Relaxed surfaces of InTeTcO7 (P-3)

Miller indices refer to the conventional cell with roughly a = 5.6 Å, c = 11.9 Å. A slab's termination, or an adsorbate's site, needn't be the most stable one. Unless it was free, the lattice is the bulk crystal's, which may come from another functional.

A (0001) slab (2 In, 14 O, 2 Tc and 2 Te atoms), relaxed in r2SCAN+rVV10:
20
Lattice="5.498 0 0 -2.749 4.7614 0 0 0 27.1538" pbc="T T F"
O 0 3.174 7.19
Tc 0 3.174 8.86
O 0.51 1.614 9.402
O -1.606 3.512 9.402
O 1.096 4.396 9.402
In 0 0 10.85
O 1.821 0.213 11.833
O 4.403 1.47 11.833
O 2.023 3.078 11.833
Te 2.749 1.587 12.684
Te 0 3.174 14.47
O 0.726 1.683 15.321
O -1.654 3.291 15.321
O 0.928 4.548 15.321
In 0 0 16.304
O 1.653 0.365 17.751
O 4.355 1.249 17.751
O 2.239 3.147 17.751
Tc 2.749 1.587 18.294
O 2.749 1.587 19.964

A (0001) slab (2 In, 14 O, 2 Tc and 2 Te atoms), relaxed in r2SCAN+rVV10:
20
Lattice="5.498 0 0 -2.749 4.7614 0 0 0 25.1445" pbc="T T F"
Te 0 3.174 7.188
O 0.718 1.682 8.021
O -1.651 3.299 8.021
O 0.934 4.542 8.021
In 0 0 9.007
O 1.614 0.416 10.473
O 4.331 1.19 10.473
O 2.302 3.156 10.473
Tc 2.749 1.587 11.029
O 0 3.174 12.433
O 2.749 1.587 12.712
Tc 0 3.174 14.116
O 0.447 1.606 14.671
O -1.582 3.571 14.671
O 1.135 4.346 14.671
In 0 0 16.138
O 1.815 0.219 17.124
O 4.4 1.463 17.124
O 2.031 3.08 17.124
Te 2.749 1.587 17.956

A (0001) slab (4 In, 28 O, 4 Tc and 4 Te atoms), relaxed in r2SCAN+rVV10 with the first 22 atoms held:
40
Lattice="5.498 0 0 -2.749 4.7614 0 0 0 37.5431" pbc="T T F"
O 0 3.174 12.415
O 2.749 1.587 12.73
Tc 0 3.174 14.079
O 0.407 1.613 14.628
O -1.556 3.603 14.628
O 1.149 4.308 14.628
In 0 0 16.101
O 1.806 0.238 17.081
O 4.389 1.445 17.081
O 2.052 3.078 17.081
Te 2.749 1.587 17.925
Te 0 3.174 19.619
O 0.697 1.683 20.462
O -1.64 3.316 20.462
O 0.943 4.524 20.462
In 0 0 21.442
O 1.6 0.454 22.915
O 4.305 1.159 22.915
O 2.342 3.149 22.915
Tc 2.749 1.587 23.464
O 0 3.174 24.813
O 2.749 1.587 25.128
Te 0 3.174 7.201
O 0.717 1.682 8.034
O -1.651 3.3 8.034
O 0.934 4.541 8.034
In 0 0 9.02
O 1.61 0.42 10.49
O 4.329 1.184 10.49
O 2.308 3.157 10.49
Tc 2.749 1.587 11.046
Tc 0 3.174 26.497
O 0.441 1.605 27.053
O -1.58 3.577 27.053
O 1.139 4.341 27.053
In 0 0 28.523
O 1.815 0.22 29.509
O 4.4 1.462 29.509
O 2.032 3.08 29.509
Te 2.749 1.587 30.342
